Relaxed structures from a DFT study of the aqueous cleavage of the Si-O bond of Si(OSiH3)2(CH3)-OSiH3 (a cluster model of a low-k organosilicate) by water (helped by NH4⁺); 3 further explicit waters

They can include metastable forms and fragments. Learned potentials proposed many of the starting structures.

The reactants' complex (1 C, 24 H, 1 N, 7 O and 4 Si atoms, charge +1, singlet), relaxed in B3LYP-D4 in a continuum of water:
37
pbc="F F F"
C 1.334 0.407 -3.204
Si 0.424 0.102 -1.638
O -1.105 0.631 -1.665
Si -2.377 1.46 -2.293
O 1.148 0.862 -0.366
Si 2.604 0.904 0.431
O 0.355 -1.5 -1.278
Si 1.216 -2.912 -1.372
O -0.772 2.191 1.258
N 0.256 -1.667 2.61
O -3.027 0.605 1.081
O -1.781 -1.814 0.701
O 0.209 0.986 3.532
H 0.84 -0.104 -4.046
H 2.368 0.032 -3.132
H 1.375 1.485 -3.426
H -2.602 2.691 -1.502
H -2.082 1.823 -3.701
H -3.58 0.599 -2.243
H 2.593 2.093 1.309
H 2.758 -0.329 1.236
H 3.705 0.997 -0.556
H 1.164 -3.438 -2.756
H 2.624 -2.659 -0.984
H 0.592 -3.872 -0.435
H -3.481 0.633 1.937
H -0.821 3.15 1.127
H -0.153 1.858 0.577
H 0.279 -0.685 2.98
H 0.111 -2.326 3.381
H 1.15 -1.879 2.156
H -1.237 -1.712 -0.101
H -2.273 1.234 1.17
H -2.255 -0.952 0.805
H -0.523 -1.759 1.908
H 1.083 1.352 3.737
H -0.118 1.514 2.766

The products' complex (1 C, 24 H, 1 N, 7 O and 4 Si atoms, charge +1, singlet), relaxed in B3LYP-D4 in a continuum of water:
37
pbc="F F F"
C 2.68 -0.857 -1.871
Si 1.535 0.474 -1.326
O 0.015 0.117 -1.81
Si -1.603 0.383 -1.706
O 1.963 1.916 -1.971
Si 1.815 3.549 -1.811
O -0.996 -2.399 0.247
Si -0.756 -3.517 -0.948
O -1.247 0.02 3.146
N -0.312 2.288 1.763
O 0.788 -1.277 1.904
O 1.553 0.717 0.305
O -3.074 -1.331 1.665
H 2.622 -0.999 -2.961
H 3.72 -0.611 -1.604
H 2.413 -1.81 -1.386
H -1.973 1.493 -2.62
H -2.317 -0.845 -2.12
H -1.983 0.752 -0.323
H 2.786 4.048 -0.808
H 0.439 3.895 -1.374
H 2.094 4.169 -3.127
H -0.003 -2.949 -2.091
H -2.104 -3.933 -1.398
H -0.011 -4.693 -0.428
H -1.997 -0.436 2.677
H -1.456 -0.009 4.091
H 0.423 1.847 1.167
H -0.742 1.537 2.351
H -1.028 2.716 1.167
H 0.105 3.009 2.36
H 0.135 -0.853 2.518
H 1.394 -1.799 2.452
H 1.361 -0.056 0.9
H -0.247 -2.068 0.807
H -2.411 -1.753 1.066
H -3.582 -0.733 1.097

An intermediate (1 C, 24 H, 1 N, 7 O and 4 Si atoms, charge +1, singlet), relaxed in B3LYP-D4 in a continuum of water:
37
pbc="F F F"
C -1.308 1.407 0.037
Si -0.11 0.214 0.843
O 1.242 0.792 1.657
Si 1.585 1.011 3.25
O -0.972 -0.033 2.361
Si -2.307 0.369 3.186
O 0.978 0.267 -0.691
Si 2.479 0.953 -0.734
O -0.255 -1.459 0.499
N 1.68 -2.769 -0.948
O -0.051 -0.373 -2.826
O -1.402 1.736 -3.587
O -1.602 -2.199 -1.813
H -0.768 2.266 -0.389
H -1.81 0.898 -0.803
H -2.089 1.79 0.711
H 1.593 -0.27 3.998
H 2.949 1.596 3.305
H 0.646 1.955 3.904
H -2.438 1.842 3.364
H -2.253 -0.252 4.536
H -3.545 -0.109 2.508
H 2.489 2.376 -0.319
H 2.892 0.904 -2.164
H 3.49 0.194 0.041
H -0.569 0.429 -3.156
H 0.958 -2.28 -0.356
H 1.501 -3.779 -0.963
H 2.619 -2.603 -0.569
H 1.636 -2.406 -1.907
H -1.265 -1.984 -0.911
H -0.723 -1.086 -2.566
H 0.419 -0.079 -1.883
H -0.946 2.294 -4.238
H -1.502 2.298 -2.801
H -2.546 -1.98 -1.797
H -0.696 -1.93 1.223
